Relaxed structures from a DFT study of these cases:
- a 2-atom Ir cluster on W(110), with half a layer of O in threefold hollows (2×1)
- a single Ir adatom on W(110), with half a layer of O in threefold hollows (2×1)
- a 3-atom Ir cluster on W(110), with half a layer of O in threefold hollows (2×1)

They can include metastable forms and reference structures, such as a clean host or a free molecule. Learned potentials proposed many of the starting structures, and made any amorphous part.

A clean slab (O8W64), relaxed in r2SCAN+rVV10 with the first 32 atoms held:
72
Lattice="10.9511 0 0 -3.6504 10.3248 0 0 0 26.4" pbc="T T F"
W 0.913 1.291 2
W 3.65 1.291 2
W 6.388 1.291 2
W 9.126 1.291 2
W 0 3.872 2
W 2.738 3.872 2
W 5.476 3.872 2
W 8.213 3.872 2
W -0.913 6.453 2
W 1.825 6.453 2
W 4.563 6.453 2
W 7.301 6.453 2
W -1.825 9.034 2
W 0.913 9.034 2
W 3.65 9.034 2
W 6.388 9.034 2
W 0 0 4.235
W 2.738 0 4.235
W 5.476 0 4.235
W 8.213 0 4.235
W -0.913 2.581 4.235
W 1.825 2.581 4.235
W 4.563 2.581 4.235
W 7.301 2.581 4.235
W -1.825 5.162 4.235
W 0.913 5.162 4.235
W 3.65 5.162 4.235
W 6.388 5.162 4.235
W -2.738 7.744 4.235
W 0 7.744 4.235
W 2.738 7.744 4.235
W 5.476 7.744 4.235
W 0.902 1.3 6.5
W 3.632 1.302 6.461
W 6.378 1.3 6.5
W 9.107 1.302 6.461
W -0.01 3.882 6.5
W 2.719 3.883 6.461
W 5.465 3.882 6.5
W 8.194 3.883 6.461
W -0.923 6.463 6.5
W 1.806 6.465 6.461
W 4.553 6.463 6.5
W 7.282 6.465 6.461
W -1.835 9.044 6.5
W 0.894 9.046 6.461
W 3.64 9.044 6.5
W 6.369 9.046 6.461
W 5.376 0.083 8.663
W 10.851 0.083 8.663
W 1.84 2.557 8.718
W 7.315 2.557 8.718
W 4.463 2.664 8.663
W 9.939 2.664 8.663
W 0.927 5.138 8.718
W 6.403 5.138 8.718
W 3.551 5.246 8.663
W 9.026 5.246 8.663
W 0.015 7.719 8.718
W 5.49 7.719 8.718
W 2.638 7.827 8.663
W 8.114 7.827 8.663
W -0.898 10.301 8.718
W 4.578 10.301 8.718
O 1.331 0.91 9.856
O 6.807 0.91 9.856
O 0.419 3.491 9.856
O 5.894 3.491 9.856
O -0.494 6.072 9.856
O 4.982 6.072 9.856
O -1.406 8.653 9.856
O 4.069 8.653 9.856

A slab (IrO8W64), relaxed in r2SCAN+rVV10 with the first 32 atoms held:
73
Lattice="10.9511 0 0 -3.6504 10.3248 0 0 0 26.4" pbc="T T F"
W 0.913 1.291 2
W 3.65 1.291 2
W 6.388 1.291 2
W 9.126 1.291 2
W 0 3.872 2
W 2.738 3.872 2
W 5.476 3.872 2
W 8.213 3.872 2
W -0.913 6.453 2
W 1.825 6.453 2
W 4.563 6.453 2
W 7.301 6.453 2
W -1.825 9.034 2
W 0.913 9.034 2
W 3.65 9.034 2
W 6.388 9.034 2
W 0 0 4.235
W 2.738 0 4.235
W 5.476 0 4.235
W 8.213 0 4.235
W -0.913 2.581 4.235
W 1.825 2.581 4.235
W 4.563 2.581 4.235
W 7.301 2.581 4.235
W -1.825 5.162 4.235
W 0.913 5.162 4.235
W 3.65 5.162 4.235
W 6.388 5.162 4.235
W -2.738 7.744 4.235
W 0 7.744 4.235
W 2.738 7.744 4.235
W 5.476 7.744 4.235
W 9.11 1.305 6.442
W 8.184 3.874 6.438
W 0.907 1.292 6.497
W 3.635 1.3 6.47
W 6.372 1.306 6.498
W -0.019 3.866 6.473
W 2.707 3.884 6.479
W 5.448 3.89 6.499
W -0.917 6.454 6.506
W 1.811 6.463 6.511
W 4.546 6.475 6.514
W 7.282 6.464 6.452
W -1.828 9.036 6.496
W 0.902 9.031 6.475
W 3.661 9.069 6.469
W 6.379 9.051 6.453
W 9.924 2.647 8.635
W 8.998 5.22 8.635
W 8.242 0.005 8.694
W 5.404 0.076 8.666
W 10.87 0.075 8.654
W 1.823 2.538 8.718
W 7.306 2.567 8.707
W 4.451 2.704 8.674
W 6.379 5.143 8.703
W 5.507 7.74 8.705
W 8.14 7.826 8.653
W 2.7 7.896 8.708
W -0.876 10.268 8.723
W 0.869 5.072 8.763
W 3.534 5.233 8.751
W 0.044 7.669 8.774
O 1.347 0.878 9.85
O 6.803 0.925 9.85
O 0.371 3.406 9.876
O 5.9 3.491 9.864
O -0.655 5.974 9.889
O 5.048 6.103 9.881
O -1.387 8.634 9.876
O 4.205 8.749 9.889
Ir 2.019 6.511 10.524

A clean slab (O8W64), relaxed in RPBE with the first 32 atoms held:
72
Lattice="10.9511 0 0 -3.6504 10.3248 0 0 0 26.4" pbc="T T F"
W 0.913 1.291 2
W 3.65 1.291 2
W 6.388 1.291 2
W 9.126 1.291 2
W 0 3.872 2
W 2.738 3.872 2
W 5.476 3.872 2
W 8.213 3.872 2
W -0.913 6.453 2
W 1.825 6.453 2
W 4.563 6.453 2
W 7.301 6.453 2
W -1.825 9.034 2
W 0.913 9.034 2
W 3.65 9.034 2
W 6.388 9.034 2
W 0 0 4.235
W 2.738 0 4.235
W 5.476 0 4.235
W 8.213 0 4.235
W -0.913 2.581 4.235
W 1.825 2.581 4.235
W 4.563 2.581 4.235
W 7.301 2.581 4.235
W -1.825 5.162 4.235
W 0.913 5.162 4.235
W 3.65 5.162 4.235
W 6.388 5.162 4.235
W -2.738 7.744 4.235
W 0 7.744 4.235
W 2.738 7.744 4.235
W 5.476 7.744 4.235
W 0.902 1.3 6.547
W 3.63 1.304 6.506
W 6.377 1.3 6.547
W 9.106 1.304 6.506
W -0.011 3.881 6.547
W 2.718 3.885 6.506
W 5.465 3.881 6.547
W 8.193 3.885 6.506
W -0.924 6.462 6.547
W 1.805 6.466 6.506
W 4.552 6.462 6.547
W 7.281 6.466 6.506
W -1.836 9.044 6.547
W 0.892 9.047 6.506
W 3.639 9.044 6.547
W 6.368 9.047 6.506
W 5.371 0.089 8.748
W 10.847 0.089 8.748
W 4.459 2.67 8.748
W 9.934 2.67 8.748
W 3.546 5.252 8.748
W 9.022 5.252 8.748
W 2.633 7.833 8.748
W 8.109 7.833 8.748
W 1.828 2.567 8.803
W 7.303 2.567 8.803
W 0.915 5.149 8.803
W 6.391 5.149 8.803
W 0.002 7.73 8.803
W 5.478 7.73 8.803
W -0.91 10.311 8.803
W 4.566 10.311 8.803
O 1.327 0.918 9.983
O 6.803 0.918 9.983
O 0.415 3.499 9.983
O 5.89 3.499 9.983
O -0.498 6.08 9.983
O 4.978 6.08 9.983
O -1.411 8.661 9.983
O 4.065 8.661 9.983

A slab (IrO8W64), relaxed in RPBE with the first 32 atoms held:
73
Lattice="10.9511 0 0 -3.6504 10.3248 0 0 0 26.4" pbc="T T F"
W 0.913 1.291 2
W 3.65 1.291 2
W 6.388 1.291 2
W 9.126 1.291 2
W 0 3.872 2
W 2.738 3.872 2
W 5.476 3.872 2
W 8.213 3.872 2
W -0.913 6.453 2
W 1.825 6.453 2
W 4.563 6.453 2
W 7.301 6.453 2
W -1.825 9.034 2
W 0.913 9.034 2
W 3.65 9.034 2
W 6.388 9.034 2
W 0 0 4.235
W 2.738 0 4.235
W 5.476 0 4.235
W 8.213 0 4.235
W -0.913 2.581 4.235
W 1.825 2.581 4.235
W 4.563 2.581 4.235
W 7.301 2.581 4.235
W -1.825 5.162 4.235
W 0.913 5.162 4.235
W 3.65 5.162 4.235
W 6.388 5.162 4.235
W -2.738 7.744 4.235
W 0 7.744 4.235
W 2.738 7.744 4.235
W 5.476 7.744 4.235
W 0.907 1.293 6.544
W 3.633 1.301 6.513
W 6.372 1.304 6.544
W 9.11 1.306 6.484
W -0.018 3.868 6.52
W 2.707 3.887 6.528
W 5.446 3.889 6.546
W 8.183 3.874 6.479
W 7.281 6.465 6.494
W -1.827 9.036 6.544
W 0.902 9.033 6.523
W 3.658 9.065 6.519
W 6.377 9.052 6.496
W -0.917 6.455 6.553
W 1.811 6.464 6.566
W 4.545 6.474 6.565
W 5.399 0.084 8.749
W 10.867 0.081 8.736
W 9.921 2.655 8.717
W 8.994 5.224 8.714
W 8.137 7.834 8.735
W 8.232 0.01 8.778
W 1.814 2.549 8.804
W 7.295 2.575 8.79
W 4.449 2.704 8.758
W 6.37 5.152 8.785
W 5.5 7.75 8.791
W 2.694 7.892 8.806
W -0.886 10.279 8.809
W 0.86 5.088 8.859
W 3.536 5.242 8.852
W 0.032 7.684 8.866
O 1.343 0.887 9.975
O 6.803 0.931 9.975
O 0.364 3.409 10.001
O 5.899 3.498 9.989
O -0.68 5.979 10.014
O 5.065 6.114 10.013
O -1.394 8.647 10.005
O 4.219 8.763 10.021
Ir 2.022 6.511 10.669

A clean slab (O8W64), relaxed in PBEsol with the first 32 atoms held:
72
Lattice="10.9511 0 0 -3.6504 10.3248 0 0 0 26.4" pbc="T T F"
W 0.913 1.291 2
W 3.65 1.291 2
W 6.388 1.291 2
W 9.126 1.291 2
W 0 3.872 2
W 2.738 3.872 2
W 5.476 3.872 2
W 8.213 3.872 2
W -0.913 6.453 2
W 1.825 6.453 2
W 4.563 6.453 2
W 7.301 6.453 2
W -1.825 9.034 2
W 0.913 9.034 2
W 3.65 9.034 2
W 6.388 9.034 2
W 0 0 4.235
W 2.738 0 4.235
W 5.476 0 4.235
W 8.213 0 4.235
W -0.913 2.581 4.235
W 1.825 2.581 4.235
W 4.563 2.581 4.235
W 7.301 2.581 4.235
W -1.825 5.162 4.235
W 0.913 5.162 4.235
W 3.65 5.162 4.235
W 6.388 5.162 4.235
W -2.738 7.744 4.235
W 0 7.744 4.235
W 2.738 7.744 4.235
W 5.476 7.744 4.235
W 3.631 1.304 6.45
W 9.107 1.304 6.45
W 2.719 3.885 6.45
W 8.194 3.885 6.45
W 1.806 6.466 6.45
W 7.282 6.466 6.45
W 0.893 9.047 6.45
W 6.369 9.047 6.45
W 0.901 1.301 6.485
W 6.376 1.301 6.485
W -0.012 3.883 6.485
W 5.464 3.883 6.485
W -0.925 6.464 6.485
W 4.551 6.464 6.485
W -1.837 9.045 6.485
W 3.638 9.045 6.485
W 5.377 0.091 8.642
W 10.852 0.091 8.642
W 4.464 2.673 8.642
W 9.94 2.673 8.642
W 3.551 5.254 8.642
W 9.027 5.254 8.642
W 2.639 7.835 8.642
W 8.114 7.835 8.642
W 1.83 2.563 8.69
W 7.305 2.563 8.69
W 0.917 5.144 8.69
W 6.393 5.144 8.69
W 0.004 7.725 8.69
W 5.48 7.725 8.69
W -0.908 10.306 8.69
W 4.567 10.306 8.69
O 1.337 0.914 9.834
O 6.813 0.914 9.834
O 0.425 3.495 9.834
O 5.9 3.495 9.834
O -0.488 6.077 9.834
O 4.988 6.077 9.834
O -1.4 8.658 9.834
O 4.075 8.658 9.834

A slab (IrO8W64), relaxed in PBEsol with the first 32 atoms held:
73
Lattice="10.9511 0 0 -3.6504 10.3248 0 0 0 26.4" pbc="T T F"
W 0.913 1.291 2
W 3.65 1.291 2
W 6.388 1.291 2
W 9.126 1.291 2
W 0 3.872 2
W 2.738 3.872 2
W 5.476 3.872 2
W 8.213 3.872 2
W -0.913 6.453 2
W 1.825 6.453 2
W 4.563 6.453 2
W 7.301 6.453 2
W -1.825 9.034 2
W 0.913 9.034 2
W 3.65 9.034 2
W 6.388 9.034 2
W 0 0 4.235
W 2.738 0 4.235
W 5.476 0 4.235
W 8.213 0 4.235
W -0.913 2.581 4.235
W 1.825 2.581 4.235
W 4.563 2.581 4.235
W 7.301 2.581 4.235
W -1.825 5.162 4.235
W 0.913 5.162 4.235
W 3.65 5.162 4.235
W 6.388 5.162 4.235
W -2.738 7.744 4.235
W 0 7.744 4.235
W 2.738 7.744 4.235
W 5.476 7.744 4.235
W 9.111 1.307 6.431
W 8.183 3.877 6.429
W 7.281 6.466 6.442
W 6.38 9.052 6.441
W 0.906 1.29 6.482
W 3.635 1.301 6.458
W 6.37 1.309 6.483
W -0.02 3.863 6.458
W 2.706 3.885 6.468
W 5.444 3.893 6.485
W -0.917 6.453 6.495
W 1.812 6.466 6.502
W 4.545 6.478 6.5
W -1.827 9.034 6.481
W 0.904 9.032 6.468
W 3.662 9.073 6.453
W 5.408 0.095 8.646
W 10.873 0.078 8.632
W 9.921 2.648 8.615
W 8.993 5.225 8.619
W 8.144 7.831 8.63
W 8.235 0.018 8.668
W 1.817 2.532 8.69
W 7.294 2.577 8.681
W 4.452 2.716 8.652
W 0.844 5.053 8.728
W 6.363 5.15 8.679
W 3.526 5.25 8.727
W 5.502 7.749 8.68
W 2.721 7.935 8.688
W -0.881 10.266 8.693
W 0.046 7.661 8.757
O 1.356 0.873 9.828
O 6.814 0.935 9.831
O 5.902 3.499 9.845
O -1.373 8.629 9.849
O 0.375 3.395 9.852
O -0.637 5.966 9.874
O 5.043 6.111 9.859
O 4.224 8.764 9.875
Ir 1.988 6.534 10.463

A slab (Ir2O8W64), relaxed in r2SCAN+rVV10 with the first 32 atoms held:
74
Lattice="10.9511 0 0 -3.6504 10.3248 0 0 0 26.4" pbc="T T F"
W 0.913 1.291 2
W 3.65 1.291 2
W 6.388 1.291 2
W 9.126 1.291 2
W 0 3.872 2
W 2.738 3.872 2
W 5.476 3.872 2
W 8.213 3.872 2
W -0.913 6.453 2
W 1.825 6.453 2
W 4.563 6.453 2
W 7.301 6.453 2
W -1.825 9.034 2
W 0.913 9.034 2
W 3.65 9.034 2
W 6.388 9.034 2
W 0 0 4.235
W 2.738 0 4.235
W 5.476 0 4.235
W 8.213 0 4.235
W -0.913 2.581 4.235
W 1.825 2.581 4.235
W 4.563 2.581 4.235
W 7.301 2.581 4.235
W -1.825 5.162 4.235
W 0.913 5.162 4.235
W 3.65 5.162 4.235
W 6.388 5.162 4.235
W -2.738 7.744 4.235
W 0 7.744 4.235
W 2.738 7.744 4.235
W 5.476 7.744 4.235
W 9.121 1.306 6.442
W 8.209 3.89 6.431
W 7.277 6.461 6.421
W 6.357 9.037 6.431
W 0.921 1.271 6.508
W 3.637 1.301 6.532
W 6.394 1.345 6.472
W 0.009 3.857 6.489
W 2.732 3.866 6.49
W 5.482 3.923 6.465
W -0.925 6.434 6.475
W 1.798 6.47 6.491
W 4.527 6.486 6.495
W -1.835 9.012 6.489
W 0.883 9.053 6.539
W 3.62 9.068 6.502
W 10.847 0.04 8.628
W 9.986 2.637 8.632
W 9.024 5.192 8.627
W 8.065 7.773 8.62
W 8.218 0.006 8.689
W 5.441 0.257 8.725
W 7.354 2.622 8.681
W 4.588 2.821 8.715
W 0.952 5.04 8.716
W 6.41 5.201 8.685
W 3.569 5.302 8.674
W 5.444 7.745 8.694
W 1.93 2.407 8.828
W -0.061 7.534 8.781
W 2.597 7.907 8.765
W -0.93 10.08 8.851
O 0.484 3.385 9.85
O 1.212 0.712 9.921
O 6.997 1.039 9.901
O 6.063 3.628 9.898
O -0.523 5.88 9.874
O 4.985 6.107 9.865
O -1.591 8.402 9.939
O 4.121 8.702 9.892
Ir 3.817 1.405 10.486
Ir 1.003 9.078 10.487

A slab (Ir2O8W64), relaxed in RPBE with the first 32 atoms held:
74
Lattice="10.9511 0 0 -3.6504 10.3248 0 0 0 26.4" pbc="T T F"
W 0.913 1.291 2
W 3.65 1.291 2
W 6.388 1.291 2
W 9.126 1.291 2
W 0 3.872 2
W 2.738 3.872 2
W 5.476 3.872 2
W 8.213 3.872 2
W -0.913 6.453 2
W 1.825 6.453 2
W 4.563 6.453 2
W 7.301 6.453 2
W -1.825 9.034 2
W 0.913 9.034 2
W 3.65 9.034 2
W 6.388 9.034 2
W 0 0 4.235
W 2.738 0 4.235
W 5.476 0 4.235
W 8.213 0 4.235
W -0.913 2.581 4.235
W 1.825 2.581 4.235
W 4.563 2.581 4.235
W 7.301 2.581 4.235
W -1.825 5.162 4.235
W 0.913 5.162 4.235
W 3.65 5.162 4.235
W 6.388 5.162 4.235
W -2.738 7.744 4.235
W 0 7.744 4.235
W 2.738 7.744 4.235
W 5.476 7.744 4.235
W 6.387 1.339 6.521
W 9.117 1.307 6.483
W 0.008 3.856 6.534
W 2.729 3.867 6.539
W 5.478 3.917 6.509
W 8.206 3.89 6.47
W -0.925 6.436 6.519
W 1.794 6.471 6.54
W 4.523 6.485 6.54
W 7.275 6.461 6.458
W -1.834 9.016 6.536
W 6.354 9.039 6.471
W 0.921 1.273 6.554
W 3.637 1.299 6.594
W 0.879 9.051 6.603
W 3.615 9.067 6.551
W 10.842 0.046 8.706
W 9.983 2.642 8.713
W 9.019 5.195 8.706
W 8.057 7.776 8.697
W 8.21 0.017 8.772
W 5.43 0.26 8.836
W 7.346 2.627 8.764
W 4.576 2.824 8.805
W 0.936 5.045 8.804
W 6.395 5.205 8.765
W 3.56 5.31 8.758
W 5.432 7.753 8.775
W 1.911 2.418 8.918
W -0.077 7.543 8.873
W 2.591 7.913 8.866
W -0.942 10.092 8.955
O 7.013 1.054 10.031
O 0.47 3.395 9.985
O 6.074 3.641 10.022
O -0.539 5.879 10.001
O 4.982 6.115 9.987
O 4.133 8.716 10.019
O 1.18 0.711 10.052
O -1.625 8.395 10.064
Ir 3.809 1.43 10.631
Ir 1.002 9.065 10.635

A slab (Ir2O8W64), relaxed in PBEsol with the first 32 atoms held:
74
Lattice="10.9511 0 0 -3.6504 10.3248 0 0 0 26.4" pbc="T T F"
W 0.913 1.291 2
W 3.65 1.291 2
W 6.388 1.291 2
W 9.126 1.291 2
W 0 3.872 2
W 2.738 3.872 2
W 5.476 3.872 2
W 8.213 3.872 2
W -0.913 6.453 2
W 1.825 6.453 2
W 4.563 6.453 2
W 7.301 6.453 2
W -1.825 9.034 2
W 0.913 9.034 2
W 3.65 9.034 2
W 6.388 9.034 2
W 0 0 4.235
W 2.738 0 4.235
W 5.476 0 4.235
W 8.213 0 4.235
W -0.913 2.581 4.235
W 1.825 2.581 4.235
W 4.563 2.581 4.235
W 7.301 2.581 4.235
W -1.825 5.162 4.235
W 0.913 5.162 4.235
W 3.65 5.162 4.235
W 6.388 5.162 4.235
W -2.738 7.744 4.235
W 0 7.744 4.235
W 2.738 7.744 4.235
W 5.476 7.744 4.235
W 9.12 1.309 6.431
W 8.208 3.892 6.418
W 7.275 6.464 6.41
W 6.355 9.04 6.422
W 0.92 1.269 6.494
W 3.638 1.3 6.529
W 6.394 1.35 6.453
W 0.007 3.854 6.474
W 2.732 3.867 6.483
W 5.481 3.927 6.45
W -0.928 6.431 6.459
W 1.795 6.471 6.481
W 4.524 6.49 6.48
W -1.837 9.009 6.474
W 0.881 9.054 6.531
W 3.617 9.072 6.486
W 10.844 0.042 8.607
W 9.986 2.64 8.611
W 9.021 5.189 8.608
W 8.059 7.774 8.6
W 8.208 0.014 8.665
W 5.448 0.298 8.71
W 7.343 2.633 8.655
W 4.589 2.853 8.702
W 0.942 5.033 8.691
W 6.396 5.213 8.66
W 3.565 5.321 8.654
W 5.428 7.753 8.669
W 2.588 7.925 8.742
W 1.92 2.406 8.803
W -0.083 7.519 8.751
W -0.946 10.071 8.825
O 0.485 3.379 9.831
O 4.988 6.119 9.846
O 1.223 0.711 9.898
O 7.006 1.052 9.885
O 6.072 3.64 9.883
O -0.522 5.868 9.857
O -1.583 8.393 9.921
O 4.114 8.712 9.867
Ir 3.808 1.402 10.445
Ir 0.98 9.093 10.433

A slab (Ir3O8W64), relaxed in r2SCAN+rVV10 with the first 32 atoms held:
75
Lattice="10.9511 0 0 -3.6504 10.3248 0 0 0 26.4" pbc="T T F"
W 0.913 1.291 2
W 3.65 1.291 2
W 6.388 1.291 2
W 9.126 1.291 2
W 0 3.872 2
W 2.738 3.872 2
W 5.476 3.872 2
W 8.213 3.872 2
W -0.913 6.453 2
W 1.825 6.453 2
W 4.563 6.453 2
W 7.301 6.453 2
W -1.825 9.034 2
W 0.913 9.034 2
W 3.65 9.034 2
W 6.388 9.034 2
W 0 0 4.235
W 2.738 0 4.235
W 5.476 0 4.235
W 8.213 0 4.235
W -0.913 2.581 4.235
W 1.825 2.581 4.235
W 4.563 2.581 4.235
W 7.301 2.581 4.235
W -1.825 5.162 4.235
W 0.913 5.162 4.235
W 3.65 5.162 4.235
W 6.388 5.162 4.235
W -2.738 7.744 4.235
W 0 7.744 4.235
W 2.738 7.744 4.235
W 5.476 7.744 4.235
W 0.913 1.252 6.442
W 7.301 6.46 6.438
W -1.822 8.993 6.449
W 6.369 9.049 6.439
W 3.63 1.303 6.515
W 6.347 1.332 6.495
W 9.107 1.313 6.468
W -0.015 3.853 6.455
W 2.715 3.89 6.526
W 5.456 3.921 6.474
W 8.199 3.877 6.46
W -0.904 6.427 6.517
W 1.805 6.476 6.543
W 4.555 6.519 6.47
W 0.884 9.05 6.514
W 3.633 9.096 6.458
W 8.137 7.748 8.626
W 7.251 10.289 8.567
W 8.169 0.06 8.707
W 1.763 2.411 8.672
W 10.024 2.519 8.665
W 7.228 2.65 8.703
W 9.017 5.12 8.71
W 6.35 5.251 8.661
W 3.604 5.458 8.731
W 5.492 7.801 8.685
W 2.719 8.07 8.714
W 5.367 0.225 8.756
W 4.5 2.907 8.779
W 0.852 4.899 8.764
W 0.08 7.521 8.837
W -0.993 10.126 8.758
O 9.688 0.873 9.856
O 6.825 1 9.919
O 8.721 3.451 9.883
O 5.987 3.678 9.925
O -0.565 5.844 9.939
O 5.104 6.215 9.908
O -1.374 8.452 9.868
O 4.23 8.775 9.925
Ir 3.487 1.345 10.446
Ir 1.975 6.518 10.436
Ir 2.623 3.896 10.502

A slab (Ir3O8W64), relaxed in r2SCAN+rVV10 with the first 32 atoms held:
75
Lattice="10.9511 0 0 -3.6504 10.3248 0 0 0 26.4" pbc="T T F"
W 0.913 1.291 2
W 3.65 1.291 2
W 6.388 1.291 2
W 9.126 1.291 2
W 0 3.872 2
W 2.738 3.872 2
W 5.476 3.872 2
W 8.213 3.872 2
W -0.913 6.453 2
W 1.825 6.453 2
W 4.563 6.453 2
W 7.301 6.453 2
W -1.825 9.034 2
W 0.913 9.034 2
W 3.65 9.034 2
W 6.388 9.034 2
W 0 0 4.235
W 2.738 0 4.235
W 5.476 0 4.235
W 8.213 0 4.235
W -0.913 2.581 4.235
W 1.825 2.581 4.235
W 4.563 2.581 4.235
W 7.301 2.581 4.235
W -1.825 5.162 4.235
W 0.913 5.162 4.235
W 3.65 5.162 4.235
W 6.388 5.162 4.235
W -2.738 7.744 4.235
W 0 7.744 4.235
W 2.738 7.744 4.235
W 5.476 7.744 4.235
W 0.921 1.249 6.449
W 7.287 6.457 6.425
W 6.358 9.046 6.447
W 3.639 1.299 6.523
W 6.377 1.346 6.469
W 9.116 1.312 6.482
W 0.002 3.857 6.473
W 2.731 3.879 6.509
W 5.466 3.929 6.475
W 8.218 3.888 6.464
W -0.927 6.426 6.472
W 1.793 6.472 6.518
W 4.541 6.515 6.471
W -1.826 8.992 6.46
W 0.874 9.061 6.534
W 3.601 9.086 6.494
W 8.078 7.728 8.62
W 7.257 10.299 8.576
W 8.17 0.034 8.72
W 1.796 2.422 8.694
W 10.054 2.522 8.674
W 7.261 2.686 8.694
W 4.538 2.89 8.749
W 0.912 5 8.691
W 9.043 5.124 8.713
W 6.352 5.27 8.666
W 3.583 5.452 8.726
W 5.436 7.796 8.688
W 5.441 0.349 8.789
W -0.084 7.527 8.764
W 2.603 7.987 8.758
W -0.99 10.121 8.793
O 9.69 0.869 9.861
O 6.939 1.081 9.938
O 8.762 3.479 9.89
O 5.998 3.697 9.913
O -0.442 5.885 9.914
O 5.045 6.202 9.907
O -1.587 8.426 9.924
O 4.133 8.717 9.925
Ir 3.533 1.382 10.502
Ir 2.682 3.927 10.461
Ir 0.928 9.154 10.453

A slab (Ir3O8W64), relaxed in RPBE with the first 32 atoms held:
75
Lattice="10.9511 0 0 -3.6504 10.3248 0 0 0 26.4" pbc="T T F"
W 0.913 1.291 2
W 3.65 1.291 2
W 6.388 1.291 2
W 9.126 1.291 2
W 0 3.872 2
W 2.738 3.872 2
W 5.476 3.872 2
W 8.213 3.872 2
W -0.913 6.453 2
W 1.825 6.453 2
W 4.563 6.453 2
W 7.301 6.453 2
W -1.825 9.034 2
W 0.913 9.034 2
W 3.65 9.034 2
W 6.388 9.034 2
W 0 0 4.235
W 2.738 0 4.235
W 5.476 0 4.235
W 8.213 0 4.235
W -0.913 2.581 4.235
W 1.825 2.581 4.235
W 4.563 2.581 4.235
W 7.301 2.581 4.235
W -1.825 5.162 4.235
W 0.913 5.162 4.235
W 3.65 5.162 4.235
W 6.388 5.162 4.235
W -2.738 7.744 4.235
W 0 7.744 4.235
W 2.738 7.744 4.235
W 5.476 7.744 4.235
W 0.921 1.255 6.494
W 6.374 1.343 6.52
W 9.114 1.313 6.526
W 0.001 3.858 6.515
W 5.465 3.923 6.524
W 8.216 3.888 6.51
W -0.929 6.428 6.516
W 4.537 6.511 6.515
W 7.285 6.455 6.465
W -1.827 8.996 6.505
W 6.354 9.047 6.487
W 3.601 9.086 6.54
W 3.637 1.301 6.579
W 2.729 3.883 6.562
W 1.788 6.477 6.566
W 0.871 9.062 6.591
W 7.257 10.298 8.647
W 8.07 7.727 8.694
W 8.161 0.045 8.81
W 1.793 2.434 8.791
W 10.044 2.523 8.757
W 7.256 2.69 8.793
W 0.901 5.014 8.772
W 9.041 5.127 8.802
W 6.34 5.272 8.752
W 3.566 5.461 8.813
W 5.422 7.801 8.768
W 5.426 0.356 8.888
W 4.519 2.903 8.85
W -0.106 7.537 8.857
W 2.596 8.002 8.853
W -0.988 10.137 8.887
O 9.71 0.861 9.982
O 8.766 3.486 10.02
O 5.995 3.704 10.04
O -0.45 5.886 10.048
O 5.045 6.21 10.028
O 6.934 1.085 10.072
O -1.635 8.442 10.052
O 4.14 8.727 10.052
Ir 3.516 1.386 10.649
Ir 2.646 3.951 10.603
Ir 0.934 9.14 10.599

A slab (Ir3O8W64), relaxed in PBEsol with the first 32 atoms held:
75
Lattice="10.9511 0 0 -3.6504 10.3248 0 0 0 26.4" pbc="T T F"
W 0.913 1.291 2
W 3.65 1.291 2
W 6.388 1.291 2
W 9.126 1.291 2
W 0 3.872 2
W 2.738 3.872 2
W 5.476 3.872 2
W 8.213 3.872 2
W -0.913 6.453 2
W 1.825 6.453 2
W 4.563 6.453 2
W 7.301 6.453 2
W -1.825 9.034 2
W 0.913 9.034 2
W 3.65 9.034 2
W 6.388 9.034 2
W 0 0 4.235
W 2.738 0 4.235
W 5.476 0 4.235
W 8.213 0 4.235
W -0.913 2.581 4.235
W 1.825 2.581 4.235
W 4.563 2.581 4.235
W 7.301 2.581 4.235
W -1.825 5.162 4.235
W 0.913 5.162 4.235
W 3.65 5.162 4.235
W 6.388 5.162 4.235
W -2.738 7.744 4.235
W 0 7.744 4.235
W 2.738 7.744 4.235
W 5.476 7.744 4.235
W 0.919 1.247 6.436
W 8.218 3.892 6.45
W 7.286 6.461 6.413
W -1.828 8.99 6.447
W 6.353 9.048 6.433
W 3.637 1.299 6.516
W 9.113 1.315 6.466
W 6.375 1.352 6.456
W 0.001 3.854 6.459
W 2.731 3.883 6.504
W 5.469 3.935 6.459
W -0.928 6.421 6.458
W 1.793 6.474 6.513
W 4.54 6.52 6.456
W 0.872 9.061 6.529
W 3.6 9.091 6.477
W 6.343 5.281 8.644
W 8.075 7.73 8.597
W 7.252 10.294 8.554
W 8.161 0.048 8.699
W 1.793 2.392 8.671
W 10.046 2.52 8.652
W 7.258 2.699 8.677
W 4.525 2.932 8.729
W 0.915 4.977 8.681
W 9.037 5.124 8.69
W 3.584 5.492 8.713
W -0.094 7.504 8.736
W 5.427 7.811 8.665
W 2.603 8.02 8.743
W 5.433 0.383 8.772
W -1.001 10.097 8.771
O 9.689 0.87 9.837
O 6.937 1.096 9.92
O 8.762 3.482 9.869
O 6.001 3.711 9.893
O -0.438 5.864 9.89
O 5.053 6.221 9.891
O -1.567 8.404 9.902
O 4.134 8.735 9.907
Ir 2.677 3.925 10.414
Ir 0.911 9.159 10.409
Ir 3.528 1.384 10.455
